Relaxed crystal structures

Sc24Al40O95Te (P1), relaxed in r2SCAN:
{"group": "P1", "cell": {"a": 11.74, "b": 11.786, "c": 11.737, "alpha": 89.79, "beta": 89.87, "gamma": 90.15}, "sites": [["Sc", "1a", 0, 0.75, 0.875], ["Sc", "1a", 0.5034, 0.7429, 0.6266], ["Sc", "1a", 0.8784, 0.5049, 0.7503], ["Sc", "1a", 0.6293, -0.0089, 0.7489], ["Sc", "1a", 0.005, 0.2415, 0.6213], ["Sc", "1a", 0.5077, 0.2407, 0.8727], ["Sc", "1a", 0.1323, -0.0088, 0.7438], ["Sc", "1a", 0.3782, 0.4917, 0.7427], ["Sc", "1a", 0.2562, 0.1194, 0.5008], ["Sc", "1a", 0.2973, 0.3574, 0.0288], ["Sc", "1a", 0.754, 0.3682, 0.5011], ["Sc", "1a", 0.7512, 0.1143, 0.0017], ["Sc", "1a", 0.5079, 0.2435, 0.3767], ["Sc", "1a", -0.0085, 0.2228, 0.1355], ["Sc", "1a", 0.3806, -0.0078, 0.2537], ["Sc", "1a", 0.1236, 0.5043, 0.2461], ["Sc", "1a", 0.5024, 0.746, 0.1281], ["Sc", "1a", 0.0033, 0.744, 0.3804], ["Sc", "1a", 0.6286, 0.4939, 0.2536], ["Sc", "1a", 0.877, -0.0153, 0.2555], ["Sc", "1a", 0.7468, 0.6207, -0.0012], ["Sc", "1a", 0.7509, 0.8671, 0.5024], ["Sc", "1a", 0.2563, 0.8691, 0.0007], ["Sc", "1a", 0.2523, 0.6202, 0.5045], ["Al", "1a", 0.0039, -0.0124, 0.003], ["Al", "1a", 0.2563, 0.2417, 0.2564], ["Al", "1a", 0.5058, -0.0096, -0.0001], ["Al", "1a", 0.2593, 0.2428, 0.7462], ["Al", "1a", -0.006, 0.526, 0.0115], ["Al", "1a", 0.2559, 0.744, 0.7531], ["Al", "1a", 0.0026, -0.0071, 0.5004], ["Al", "1a", 0.7547, 0.2407, 0.748], ["Al", "1a", 0.5148, 0.2372, 0.1296], ["Al", "1a", 0.0051, 0.2456, 0.3771], ["Al", "1a", 0.1282, 0.4986, 0.7552], ["Al", "1a", 0.382, -0.0065, 0.7507], ["Al", "1a", -0.0088, 0.1997, 0.8572], ["Al", "1a", 0.5089, 0.2423, 0.6238], ["Al", "1a", 0.3796, 0.4975, 0.2556], ["Al", "1a", 0.1308, -0.0043, 0.2541], ["Al", "1a", 0.2557, 0.87, 0.504], ["Al", "1a", 0.2561, 0.6216, 0.0068], ["Al", "1a", 0.2593, 0.1166, -0.0018], ["Al", "1a", 0.2538, 0.3697, 0.5028], ["Al", "1a", 0.5052, 0.4941, 0.5011], ["Al", "1a", 0.75, 0.7437, 0.7493], ["Al", "1a", 0.0049, 0.4957, 0.5053], ["Al", "1a", 0.7507, 0.7434, 0.2531], ["Al", "1a", 0.5052, -0.0068, 0.5009], ["Al", "1a", 0.7549, 0.2441, 0.2534], ["Al", "1a", 0.5097, 0.4947, 0.0019], ["Al", "1a", 0.2542, 0.7477, 0.2547], ["Al", "1a", 0.0047, 0.7445, 0.6274], ["Al", "1a", 0.5041, 0.742, 0.8757], ["Al", "1a", 0.6292, -0.007, 0.2494], ["Al", "1a", 0.8756, 0.4994, 0.2603], ["Al", "1a", 0.5025, 0.7454, 0.3783], ["Al", "1a", 0.0038, 0.751, 0.1309], ["Al", "1a", 0.8768, -0.0127, 0.7476], ["Al", "1a", 0.6287, 0.4918, 0.7514], ["Al", "1a", 0.7613, 0.3699, 0.0007], ["Al", "1a", 0.753, 0.1167, 0.4976], ["Al", "1a", 0.7519, 0.6187, 0.5019], ["Al", "1a", 0.7543, 0.8658, 0.0022], ["Te", "1a", 0.0847, 0.3462, 0.9591], ["O", "1a", 0.4544, 0.1454, 0.5252], ["O", "1a", 0.7801, 0.0872, 0.8012], ["O", "1a", 0.7309, 0.395, 0.702], ["O", "1a", 0.4688, 0.3392, 0.0311], ["O", "1a", 0.0555, 0.1432, 0.4728], ["O", "1a", 0.2261, 0.5975, 0.6967], ["O", "1a", 0.2822, 0.8966, 0.8045], ["O", "1a", 0.4491, 0.6451, 0.4752], ["O", "1a", 0.063, 0.8434, 0.0295], ["O", "1a", 0.2358, 0.3966, 0.7749], ["O", "1a", 0.2881, 0.0927, 0.6933], ["O", "1a", 0.5613, 0.1402, 0.028], ["O", "1a", 0.9551, 0.3447, 0.4761], ["O", "1a", 0.2837, 0.3965, 0.2011], ["O", "1a", 0.2293, 0.0922, 0.3113], ["O", "1a", 0.5293, 0.44, 0.8507], ["O", "1a", 0.9716, 0.0438, 0.6483], ["O", "1a", 0.2268, 0.2064, 0.1092], ["O", "1a", 0.3076, 0.2726, 0.4032], ["O", "1a", 0.4814, 0.0456, 0.8489], ["O", "1a", 0.026, 0.4459, 0.6591], ["O", "1a", 0.3103, 0.7735, 0.603], ["O", "1a", 0.2103, 0.7195, 0.904], ["O", "1a", 0.0313, 0.0477, 0.1541], ["O", "1a", 0.4768, 0.4398, 0.3524], ["O", "1a", 0.7073, 0.2687, 0.9037], ["O", "1a", 0.8035, 0.2175, 0.5933], ["O", "1a", 0.4785, 0.9396, 0.6514], ["O", "1a", 0.0322, 0.5718, 0.8509], ["O", "1a", 0.3186, 0.2162, 0.9006], ["O", "1a", 0.1992, 0.2667, 0.5966], ["O", "1a", 0.6574, 0.965, 0.949], ["O", "1a", 0.8512, 0.5214, 0.5554], ["O", "1a", 0.4108, 0.2937, 0.7211], ["O", "1a", 0.1053, 0.1702, 0.7656], ["O", "1a", 0.1419, 0.5552, 0.0726], ["O", "1a", 0.3547, 0.9672, 0.4492], ["O", "1a", 0.9015, 0.1878, 0.286], ["O", "1a", 0.6088, 0.3005, 0.2243], ["O", "1a", 0.3548, 0.4662, 0.5554], ["O", "1a", 0.1534, 0.0239, 0.9491], ["O", "1a", 0.6015, 0.799, 0.7779], ["O", "1a", 0.9004, 0.6913, 0.7205], ["O", "1a", 0.3516, 0.5156, 0.9615], ["O", "1a", 0.1552, 0.9675, 0.5563], ["O", "1a", 0.6058, 0.1894, 0.7241], ["O", "1a", 0.9048, 0.2768, 0.768], ["O", "1a", 0.5587, 0.8428, 0.4754], ["O", "1a", 0.9346, 0.6632, 0.0325], ["O", "1a", 0.2804, 0.5963, 0.3051], ["O", "1a", 0.2281, 0.8979, 0.1994], ["O", "1a", 0.9516, 0.8426, 0.5289], ["O", "1a", 0.558, 0.6439, 0.9743], ["O", "1a", 0.7271, 0.0926, 0.195], ["O", "1a", 0.784, 0.3933, 0.3117], ["O", "1a", 0.9368, 0.1291, 0.9748], ["O", "1a", 0.563, 0.3436, 0.5284], ["O", "1a", 0.7247, 0.8937, 0.3042], ["O", "1a", 0.7751, 0.5937, 0.2061], ["O", "1a", 0.059, 0.6458, 0.5314], ["O", "1a", 0.4529, 0.841, 0.9729], ["O", "1a", 0.7789, 0.8912, 0.6922], ["O", "1a", 0.7224, 0.595, 0.8044], ["O", "1a", 0.0317, 0.9402, 0.351], ["O", "1a", 0.4799, 0.5451, 0.1543], ["O", "1a", 0.6956, 0.7148, 0.6004], ["O", "1a", 0.8043, 0.7736, 0.8972], ["O", "1a", 0.9766, 0.5523, 0.3564], ["O", "1a", 0.5313, 0.9379, 0.1517], ["O", "1a", 0.8134, 0.2724, 0.1032], ["O", "1a", 0.6959, 0.2133, 0.3997], ["O", "1a", 0.5337, 0.5453, 0.65], ["O", "1a", 0.976, 0.939, 0.8491], ["O", "1a", 0.2021, 0.7721, 0.4066], ["O", "1a", 0.3127, 0.7208, 0.1042], ["O", "1a", 0.971, 0.462, 0.1558], ["O", "1a", 0.5326, 0.0438, 0.35], ["O", "1a", 0.8051, 0.7186, 0.4047], ["O", "1a", 0.6984, 0.7684, 0.1003], ["O", "1a", 0.1552, 0.4686, 0.4524], ["O", "1a", 0.3565, 0.0165, 0.0501], ["O", "1a", 0.9029, 0.7995, 0.2297], ["O", "1a", 0.5993, 0.6927, 0.2791], ["O", "1a", 0.6548, 0.0204, 0.5555], ["O", "1a", 0.8528, 0.4769, 0.9452], ["O", "1a", 0.4067, 0.6867, 0.7779], ["O", "1a", 0.1028, 0.7983, 0.7259], ["O", "1a", 0.8551, 0.9562, 0.0619], ["O", "1a", 0.6545, 0.5221, 0.4446], ["O", "1a", 0.1008, 0.2925, 0.2725], ["O", "1a", 0.4135, 0.1902, 0.2294], ["O", "1a", 0.8508, 0.0169, 0.445], ["O", "1a", 0.6597, 0.4673, 0.0533], ["O", "1a", 0.1007, 0.7008, 0.2326], ["O", "1a", 0.4042, 0.8022, 0.282]]}

Sc23Al40AsO96 (C222), relaxed in r2SCAN:
{"group": "C222", "cell": {"a": 16.513, "b": 16.516, "c": 11.674}, "sites": [["Sc", "2a", 0, 0, 0], ["Sc", "2b", 0, 0.5, 0], ["Sc", "2c", 0.5, 0, 0.5], ["Sc", "4k", 0.25, 0.25, 0.2498], ["Sc", "4k", 0.25, 0.25, 0.7502], ["Sc", "8l", 0.0627, 0.188, 0.6247], ["Sc", "8l", 0.0626, 0.3126, 0.8752], ["Sc", "8l", 0.1874, 0.0625, 0.1248], ["Sc", "8l", 0.1875, 0.4375, 0.3749], ["Al", "4i", 0, 0, 0.2498], ["Al", "4j", 0, 0.5, 0.2499], ["Al", "4k", 0.25, 0.25, 0.0001], ["Al", "4k", 0.25, 0.25, 0.4999], ["Al", "8l", 0.0625, 0.1877, 0.1249], ["Al", "8l", 0.0624, 0.3129, 0.3749], ["Al", "8l", 0.1249, 0.1252, 0.8752], ["Al", "8l", 0.1253, 0.1257, 0.3745], ["Al", "8l", 0.125, 0.3751, 0.1249], ["Al", "8l", 0.125, 0.3752, 0.6252], ["Al", "8l", 0.1878, 0.0625, 0.6257], ["Al", "8l", 0.1876, 0.4375, 0.8751], ["As", "2d", 0, 0, 0.5], ["O", "8l", 0.0217, 0.0788, 0.3451], ["O", "8l", 0.0223, 0.4231, 0.1522], ["O", "8l", 0.0361, 0.1872, 0.8209], ["O", "8l", 0.0361, 0.3135, 0.6797], ["O", "8l", 0.0633, 0.2145, 0.4295], ["O", "8l", 0.0634, 0.2861, 0.0701], ["O", "8l", 0.0769, 0.0224, 0.8478], ["O", "8l", 0.0769, 0.4778, 0.6525], ["O", "8l", 0.084, 0.1114, 0.0259], ["O", "8l", 0.0841, 0.3889, 0.4742], ["O", "8l", 0.1114, 0.4161, 0.9743], ["O", "8l", 0.1131, 0.086, 0.5253], ["O", "8l", 0.1388, 0.1664, 0.224], ["O", "8l", 0.1385, 0.3342, 0.2756], ["O", "8l", 0.166, 0.1388, 0.7247], ["O", "8l", 0.166, 0.3613, 0.7759], ["O", "8l", 0.1731, 0.2278, 0.9025], ["O", "8l", 0.1732, 0.2725, 0.5977], ["O", "8l", 0.1862, 0.036, 0.3202], ["O", "8l", 0.1869, 0.4641, 0.1798], ["O", "8l", 0.214, 0.0633, 0.9298], ["O", "8l", 0.2139, 0.437, 0.5708], ["O", "8l", 0.2281, 0.1732, 0.4019], ["O", "8l", 0.2277, 0.327, 0.0977]]}

Sc23GaAl40O96 (C222), relaxed in r2SCAN:
{"group": "C222", "cell": {"a": 16.496, "b": 16.539, "c": 11.639}, "sites": [["Sc", "2a", 0, 0, 0], ["Sc", "2b", 0, 0.5, 0], ["Sc", "2c", 0.5, 0, 0.5], ["Sc", "4k", 0.25, 0.25, 0.2499], ["Sc", "4k", 0.25, 0.25, 0.7496], ["Sc", "8l", 0.0623, 0.1875, 0.8739], ["Sc", "8l", 0.0626, 0.3132, 0.6249], ["Sc", "8l", 0.1871, 0.0637, 0.3776], ["Sc", "8l", 0.1879, 0.4373, 0.1254], ["Ga", "2d", 0, 0, 0.5], ["Al", "4i", 0, 0, 0.2546], ["Al", "4j", 0, 0.5, 0.2498], ["Al", "4k", 0.25, 0.25, 0.5003], ["Al", "4k", 0.25, 0.25, 0.9998], ["Al", "8l", 0.0627, 0.1892, 0.3739], ["Al", "8l", 0.0625, 0.3124, 0.1249], ["Al", "8l", 0.1243, 0.1256, 0.623], ["Al", "8l", 0.1246, 0.125, 0.1257], ["Al", "8l", 0.1251, 0.3754, 0.3751], ["Al", "8l", 0.1253, 0.3751, 0.875], ["Al", "8l", 0.1867, 0.062, 0.8752], ["Al", "8l", 0.1879, 0.4379, 0.6254], ["O", "8l", 0.0219, 0.0766, 0.1555], ["O", "8l", 0.0223, 0.4233, 0.3476], ["O", "8l", 0.0359, 0.1875, 0.6801], ["O", "8l", 0.036, 0.3137, 0.8202], ["O", "8l", 0.063, 0.2139, 0.0709], ["O", "8l", 0.0632, 0.2871, 0.4296], ["O", "8l", 0.0746, 0.0213, 0.6418], ["O", "8l", 0.0771, 0.4778, 0.8479], ["O", "8l", 0.0843, 0.3886, 0.0257], ["O", "8l", 0.0853, 0.1148, 0.4734], ["O", "8l", 0.1105, 0.0837, 0.975], ["O", "8l", 0.1115, 0.4165, 0.5261], ["O", "8l", 0.1393, 0.1673, 0.2751], ["O", "8l", 0.1388, 0.3341, 0.2242], ["O", "8l", 0.1644, 0.137, 0.7749], ["O", "8l", 0.1666, 0.3616, 0.7244], ["O", "8l", 0.1732, 0.2281, 0.5987], ["O", "8l", 0.1729, 0.2718, 0.9017], ["O", "8l", 0.1853, 0.0358, 0.1813], ["O", "8l", 0.187, 0.4638, 0.32], ["O", "8l", 0.2139, 0.0632, 0.5699], ["O", "8l", 0.2146, 0.4369, 0.9294], ["O", "8l", 0.2279, 0.1727, 0.097], ["O", "8l", 0.2277, 0.327, 0.4029]]}

Sc23Al40PO96 (C222), relaxed in r2SCAN:
{"group": "C222", "cell": {"a": 16.508, "b": 16.517, "c": 11.662}, "sites": [["Sc", "2a", 0, 0, 0], ["Sc", "2b", 0, 0.5, 0], ["Sc", "2c", 0.5, 0, 0.5], ["Sc", "4k", 0.25, 0.25, 0.25], ["Sc", "4k", 0.25, 0.25, 0.7501], ["Sc", "8l", 0.0624, 0.1874, 0.8748], ["Sc", "8l", 0.0626, 0.3127, 0.625], ["Sc", "8l", 0.1875, 0.0628, 0.3763], ["Sc", "8l", 0.1876, 0.4374, 0.1251], ["Al", "4i", 0, 0, 0.2516], ["Al", "4j", 0, 0.5, 0.2499], ["Al", "4k", 0.25, 0.25, 0.5001], ["Al", "4k", 0.25, 0.25, 1], ["Al", "8l", 0.0624, 0.1881, 0.3742], ["Al", "8l", 0.0625, 0.3124, 0.125], ["Al", "8l", 0.1249, 0.1249, 0.1252], ["Al", "8l", 0.1252, 0.1253, 0.6247], ["Al", "8l", 0.125, 0.3751, 0.3749], ["Al", "8l", 0.125, 0.375, 0.8751], ["Al", "8l", 0.1874, 0.0623, 0.8753], ["Al", "8l", 0.1874, 0.4377, 0.6252], ["P", "2d", 0, 0, 0.5], ["O", "8l", 0.0221, 0.0768, 0.1534], ["O", "8l", 0.0223, 0.4231, 0.3476], ["O", "8l", 0.036, 0.1865, 0.6799], ["O", "8l", 0.036, 0.3133, 0.8202], ["O", "8l", 0.0632, 0.2139, 0.0705], ["O", "8l", 0.063, 0.2863, 0.4294], ["O", "8l", 0.077, 0.4777, 0.8478], ["O", "8l", 0.0776, 0.0214, 0.6507], ["O", "8l", 0.084, 0.3886, 0.0257], ["O", "8l", 0.0855, 0.1133, 0.4744], ["O", "8l", 0.111, 0.0839, 0.9744], ["O", "8l", 0.1112, 0.4161, 0.5259], ["O", "8l", 0.1388, 0.1663, 0.2755], ["O", "8l", 0.1387, 0.334, 0.2241], ["O", "8l", 0.1657, 0.1382, 0.7756], ["O", "8l", 0.1661, 0.3615, 0.7244], ["O", "8l", 0.1731, 0.228, 0.5982], ["O", "8l", 0.173, 0.2721, 0.9022], ["O", "8l", 0.1865, 0.0359, 0.1797], ["O", "8l", 0.1867, 0.4639, 0.3203], ["O", "8l", 0.2143, 0.0633, 0.5702], ["O", "8l", 0.2141, 0.4367, 0.9298], ["O", "8l", 0.2278, 0.173, 0.0975], ["O", "8l", 0.2276, 0.3269, 0.4025]]}

BiSc23Al40O96 (C222), relaxed in r2SCAN:
{"group": "C222", "cell": {"a": 16.525, "b": 16.542, "c": 11.711}, "sites": [["Bi", "2a", 0, 0, 0], ["Sc", "2b", 0, 0.5, 0], ["Sc", "2c", 0.5, 0, 0.5], ["Sc", "2d", 0, 0, 0.5], ["Sc", "4k", 0.25, 0.25, 0.2513], ["Sc", "4k", 0.25, 0.25, 0.7494], ["Sc", "8l", 0.0632, 0.1898, 0.1275], ["Sc", "8l", 0.0625, 0.3132, 0.3764], ["Sc", "8l", 0.1875, 0.0627, 0.6237], ["Sc", "8l", 0.1877, 0.4374, 0.8748], ["Al", "4i", 0, 0, 0.2549], ["Al", "4j", 0, 0.5, 0.2503], ["Al", "4k", 0.25, 0.25, 0], ["Al", "4k", 0.25, 0.25, 0.5008], ["Al", "8l", 0.0622, 0.3137, 0.8748], ["Al", "8l", 0.0626, 0.1885, 0.6255], ["Al", "8l", 0.125, 0.1258, 0.3767], ["Al", "8l", 0.1251, 0.3755, 0.625], ["Al", "8l", 0.1251, 0.3756, 0.1255], ["Al", "8l", 0.1258, 0.1275, 0.8725], ["Al", "8l", 0.1883, 0.0635, 0.1266], ["Al", "8l", 0.1878, 0.4375, 0.3754], ["O", "8l", 0.0224, 0.4234, 0.6518], ["O", "8l", 0.0226, 0.0817, 0.8351], ["O", "8l", 0.0362, 0.3144, 0.1798], ["O", "8l", 0.0366, 0.1889, 0.3227], ["O", "8l", 0.0627, 0.2151, 0.9277], ["O", "8l", 0.0634, 0.2867, 0.5701], ["O", "8l", 0.0772, 0.023, 0.3508], ["O", "8l", 0.0769, 0.478, 0.1527], ["O", "8l", 0.0841, 0.1122, 0.5271], ["O", "8l", 0.0843, 0.3891, 0.9746], ["O", "8l", 0.1115, 0.4164, 0.4744], ["O", "8l", 0.1153, 0.0902, 0.0254], ["O", "8l", 0.1381, 0.3353, 0.7756], ["O", "8l", 0.1403, 0.1679, 0.723], ["O", "8l", 0.1659, 0.1388, 0.2263], ["O", "8l", 0.1661, 0.3615, 0.2763], ["O", "8l", 0.1734, 0.228, 0.4031], ["O", "8l", 0.1733, 0.2726, 0.0981], ["O", "8l", 0.1853, 0.0357, 0.8212], ["O", "8l", 0.1876, 0.4643, 0.6796], ["O", "8l", 0.2141, 0.0636, 0.4309], ["O", "8l", 0.2137, 0.4371, 0.0714], ["O", "8l", 0.2272, 0.327, 0.5976], ["O", "8l", 0.2288, 0.1735, 0.9012]]}

Sc24Al40O95S (P1), relaxed in r2SCAN:
{"group": "P1", "cell": {"a": 11.696, "b": 11.735, "c": 11.701, "alpha": 89.9, "beta": 89.92, "gamma": 89.99}, "sites": [["Sc", "1a", 0, 0.75, 0.875], ["Sc", "1a", 0.5003, 0.7466, 0.6266], ["Sc", "1a", 0.8754, 0.5004, 0.7515], ["Sc", "1a", 0.6255, -0.0041, 0.7501], ["Sc", "1a", 0.001, 0.2469, 0.6226], ["Sc", "1a", 0.5019, 0.2462, 0.8747], ["Sc", "1a", 0.127, -0.0035, 0.7468], ["Sc", "1a", 0.3749, 0.4962, 0.7478], ["Sc", "1a", 0.2519, 0.1227, 0.5014], ["Sc", "1a", 0.2714, 0.3729, 0.0139], ["Sc", "1a", 0.7505, 0.3716, 0.5011], ["Sc", "1a", 0.7496, 0.1199, 0.0021], ["Sc", "1a", 0.5027, 0.2468, 0.3762], ["Sc", "1a", -0.0005, 0.2312, 0.1327], ["Sc", "1a", 0.3763, -0.0033, 0.2525], ["Sc", "1a", 0.1233, 0.5008, 0.2481], ["Sc", "1a", 0.4999, 0.7485, 0.1274], ["Sc", "1a", 0.0007, 0.7462, 0.3782], ["Sc", "1a", 0.6257, 0.497, 0.2519], ["Sc", "1a", 0.8742, -0.0081, 0.2538], ["Sc", "1a", 0.7465, 0.6231, 0.0001], ["Sc", "1a", 0.7489, 0.8708, 0.502], ["Sc", "1a", 0.2516, 0.8738, 0.0007], ["Sc", "1a", 0.2499, 0.6226, 0.5028], ["Al", "1a", -0.0003, -0.0076, 0.0012], ["Al", "1a", 0.2521, 0.2459, 0.2538], ["Al", "1a", 0.5009, -0.0036, 0.0005], ["Al", "1a", 0.2521, 0.2475, 0.7501], ["Al", "1a", -0.0035, 0.5162, 0.0064], ["Al", "1a", 0.2514, 0.7476, 0.7517], ["Al", "1a", -0.0004, -0.0034, 0.5007], ["Al", "1a", 0.7499, 0.2452, 0.7487], ["Al", "1a", 0.5041, 0.245, 0.1274], ["Al", "1a", 0.0008, 0.2487, 0.3771], ["Al", "1a", 0.1257, 0.4996, 0.7538], ["Al", "1a", 0.3768, -0.0028, 0.7511], ["Al", "1a", -0.0097, 0.2202, 0.8632], ["Al", "1a", 0.5022, 0.2462, 0.6251], ["Al", "1a", 0.3761, 0.4986, 0.2527], ["Al", "1a", 0.1267, -0.0018, 0.2531], ["Al", "1a", 0.2512, 0.8727, 0.5021], ["Al", "1a", 0.2531, 0.6252, 0.0031], ["Al", "1a", 0.2517, 0.1223, 0.0004], ["Al", "1a", 0.2505, 0.3728, 0.5019], ["Al", "1a", 0.501, 0.497, 0.5011], ["Al", "1a", 0.7487, 0.7464, 0.7504], ["Al", "1a", 0.0011, 0.4985, 0.5035], ["Al", "1a", 0.7486, 0.7469, 0.2523], ["Al", "1a", 0.501, -0.0033, 0.5012], ["Al", "1a", 0.7517, 0.2475, 0.2511], ["Al", "1a", 0.5043, 0.4976, 0.0013], ["Al", "1a", 0.2508, 0.7489, 0.2525], ["Al", "1a", 0.0007, 0.7473, 0.6267], ["Al", "1a", 0.5008, 0.7465, 0.8761], ["Al", "1a", 0.6255, -0.0027, 0.2501], ["Al", "1a", 0.8742, 0.501, 0.2555], ["Al", "1a", 0.4998, 0.7477, 0.3774], ["Al", "1a", 0.0006, 0.7521, 0.1287], ["Al", "1a", 0.8742, -0.0073, 0.7491], ["Al", "1a", 0.6253, 0.4959, 0.7509], ["Al", "1a", 0.7556, 0.3723, 0.0009], ["Al", "1a", 0.7497, 0.1209, 0.4987], ["Al", "1a", 0.7495, 0.6217, 0.5017], ["Al", "1a", 0.7498, 0.8705, 0.0016], ["S", "1a", 0.069, 0.3447, 0.9663], ["O", "1a", 0.4478, 0.1481, 0.5269], ["O", "1a", 0.7773, 0.0932, 0.8022], ["O", "1a", 0.7245, 0.3977, 0.6979], ["O", "1a", 0.4519, 0.3459, 0.0303], ["O", "1a", 0.0531, 0.1478, 0.4739], ["O", "1a", 0.2231, 0.5987, 0.6965], ["O", "1a", 0.2781, 0.899, 0.8051], ["O", "1a", 0.4457, 0.6479, 0.4745], ["O", "1a", 0.0583, 0.8473, 0.0294], ["O", "1a", 0.2293, 0.4, 0.7934], ["O", "1a", 0.2809, 0.0967, 0.6955], ["O", "1a", 0.5556, 0.147, 0.028], ["O", "1a", 0.9482, 0.3479, 0.4751], ["O", "1a", 0.2802, 0.3978, 0.1974], ["O", "1a", 0.224, 0.096, 0.3102], ["O", "1a", 0.5277, 0.4419, 0.8506], ["O", "1a", 0.9702, 0.0484, 0.6499], ["O", "1a", 0.2048, 0.212, 0.1081], ["O", "1a", 0.305, 0.2754, 0.4026], ["O", "1a", 0.4749, 0.051, 0.8498], ["O", "1a", 0.026, 0.4453, 0.656], ["O", "1a", 0.3062, 0.7756, 0.6013], ["O", "1a", 0.1998, 0.7221, 0.9028], ["O", "1a", 0.0276, 0.0508, 0.1528], ["O", "1a", 0.4735, 0.4427, 0.351], ["O", "1a", 0.7004, 0.2731, 0.9027], ["O", "1a", 0.8024, 0.22, 0.5961], ["O", "1a", 0.474, 0.9429, 0.6518], ["O", "1a", 0.0295, 0.5635, 0.8514], ["O", "1a", 0.308, 0.2217, 0.9028], ["O", "1a", 0.1957, 0.2733, 0.5991], ["O", "1a", 0.6524, 0.9698, 0.9476], ["O", "1a", 0.849, 0.5246, 0.5564], ["O", "1a", 0.4038, 0.2992, 0.723], ["O", "1a", 0.0997, 0.1815, 0.77], ["O", "1a", 0.1513, 0.536, 0.0639], ["O", "1a", 0.3506, 0.9699, 0.4477], ["O", "1a", 0.9007, 0.1911, 0.2821], ["O", "1a", 0.6022, 0.3026, 0.2233], ["O", "1a", 0.3503, 0.4696, 0.556], ["O", "1a", 0.1499, 0.0267, 0.9469], ["O", "1a", 0.5989, 0.802, 0.7781], ["O", "1a", 0.8998, 0.6933, 0.7228], ["O", "1a", 0.3514, 0.5246, 0.9514], ["O", "1a", 0.1517, 0.9707, 0.5559], ["O", "1a", 0.6004, 0.1925, 0.724], ["O", "1a", 0.8997, 0.2921, 0.7719], ["O", "1a", 0.5552, 0.846, 0.4748], ["O", "1a", 0.9407, 0.6583, 0.03], ["O", "1a", 0.2777, 0.5976, 0.305], ["O", "1a", 0.2241, 0.8999, 0.1981], ["O", "1a", 0.9469, 0.8456, 0.5281], ["O", "1a", 0.5561, 0.6476, 0.9738], ["O", "1a", 0.7237, 0.0962, 0.1955], ["O", "1a", 0.7796, 0.3975, 0.3075], ["O", "1a", 0.9371, 0.1363, 0.9726], ["O", "1a", 0.5567, 0.3462, 0.5283], ["O", "1a", 0.7218, 0.8975, 0.3049], ["O", "1a", 0.7747, 0.5972, 0.2002], ["O", "1a", 0.0558, 0.6483, 0.5302], ["O", "1a", 0.4478, 0.8459, 0.9734], ["O", "1a", 0.7763, 0.8955, 0.6941], ["O", "1a", 0.7214, 0.5965, 0.8045], ["O", "1a", 0.0281, 0.9431, 0.3506], ["O", "1a", 0.4749, 0.5506, 0.1526], ["O", "1a", 0.6939, 0.7185, 0.6005], ["O", "1a", 0.802, 0.7748, 0.9], ["O", "1a", 0.9729, 0.5546, 0.3541], ["O", "1a", 0.5274, 0.9428, 0.1518], ["O", "1a", 0.8093, 0.2745, 0.1014], ["O", "1a", 0.6945, 0.2186, 0.4001], ["O", "1a", 0.5286, 0.5503, 0.6511], ["O", "1a", 0.9725, 0.9401, 0.8494], ["O", "1a", 0.1968, 0.7748, 0.4038], ["O", "1a", 0.3077, 0.7232, 0.1018], ["O", "1a", 0.9722, 0.4579, 0.1538], ["O", "1a", 0.5286, 0.0501, 0.3504], ["O", "1a", 0.803, 0.7206, 0.4033], ["O", "1a", 0.6946, 0.7734, 0.1007], ["O", "1a", 0.1515, 0.4709, 0.4489], ["O", "1a", 0.3507, 0.0231, 0.0528], ["O", "1a", 0.9004, 0.8024, 0.2273], ["O", "1a", 0.5978, 0.6938, 0.279], ["O", "1a", 0.6512, 0.0241, 0.5555], ["O", "1a", 0.8498, 0.476, 0.9458], ["O", "1a", 0.4021, 0.6918, 0.7785], ["O", "1a", 0.1, 0.8017, 0.7239], ["O", "1a", 0.8503, 0.9632, 0.0597], ["O", "1a", 0.6514, 0.5243, 0.4458], ["O", "1a", 0.0985, 0.3009, 0.2768], ["O", "1a", 0.4048, 0.1924, 0.2264], ["O", "1a", 0.8483, 0.022, 0.4453], ["O", "1a", 0.654, 0.4692, 0.0547], ["O", "1a", 0.0991, 0.6974, 0.2266], ["O", "1a", 0.4012, 0.8035, 0.2802]]}

Sc23Al40SbO96 (C222), relaxed in r2SCAN:
{"group": "C222", "cell": {"a": 16.52, "b": 16.535, "c": 11.7}, "sites": [["Sc", "2a", 0, 0, 0], ["Sc", "2b", 0, 0.5, 0], ["Sc", "2c", 0.5, 0, 0.5], ["Sc", "4k", 0.25, 0.25, 0.2495], ["Sc", "4k", 0.25, 0.25, 0.751], ["Sc", "8l", 0.063, 0.1893, 0.6266], ["Sc", "8l", 0.0625, 0.313, 0.876], ["Sc", "8l", 0.1874, 0.0626, 0.124], ["Sc", "8l", 0.1877, 0.4374, 0.3748], ["Al", "4i", 0, 0, 0.2465], ["Al", "4j", 0, 0.5, 0.2498], ["Al", "4k", 0.25, 0.25, 0.0006], ["Al", "4k", 0.25, 0.25, 0.5], ["Al", "8l", 0.0623, 0.3134, 0.3748], ["Al", "8l", 0.0626, 0.1883, 0.1252], ["Al", "8l", 0.125, 0.1256, 0.8762], ["Al", "8l", 0.1251, 0.3754, 0.125], ["Al", "8l", 0.1251, 0.3755, 0.6254], ["Al", "8l", 0.1256, 0.127, 0.3731], ["Al", "8l", 0.1881, 0.0632, 0.6263], ["Al", "8l", 0.1877, 0.4375, 0.8753], ["Sb", "2d", 0, 0, 0.5], ["O", "8l", 0.0222, 0.0809, 0.338], ["O", "8l", 0.0223, 0.4233, 0.1519], ["O", "8l", 0.0365, 0.1885, 0.8223], ["O", "8l", 0.0362, 0.3142, 0.6797], ["O", "8l", 0.0629, 0.215, 0.4283], ["O", "8l", 0.0634, 0.2866, 0.0701], ["O", "8l", 0.0771, 0.0228, 0.85], ["O", "8l", 0.0769, 0.478, 0.6526], ["O", "8l", 0.0841, 0.1119, 0.0267], ["O", "8l", 0.0842, 0.389, 0.4745], ["O", "8l", 0.1115, 0.4164, 0.9744], ["O", "8l", 0.1145, 0.089, 0.5253], ["O", "8l", 0.1382, 0.335, 0.2756], ["O", "8l", 0.1399, 0.1674, 0.2232], ["O", "8l", 0.1659, 0.1388, 0.7258], ["O", "8l", 0.1661, 0.3615, 0.7762], ["O", "8l", 0.1733, 0.2279, 0.9029], ["O", "8l", 0.1733, 0.2726, 0.5981], ["O", "8l", 0.1855, 0.0358, 0.321], ["O", "8l", 0.1874, 0.4642, 0.1796], ["O", "8l", 0.214, 0.0635, 0.9306], ["O", "8l", 0.2138, 0.4371, 0.5712], ["O", "8l", 0.2274, 0.327, 0.0976], ["O", "8l", 0.2286, 0.1734, 0.4014]]}
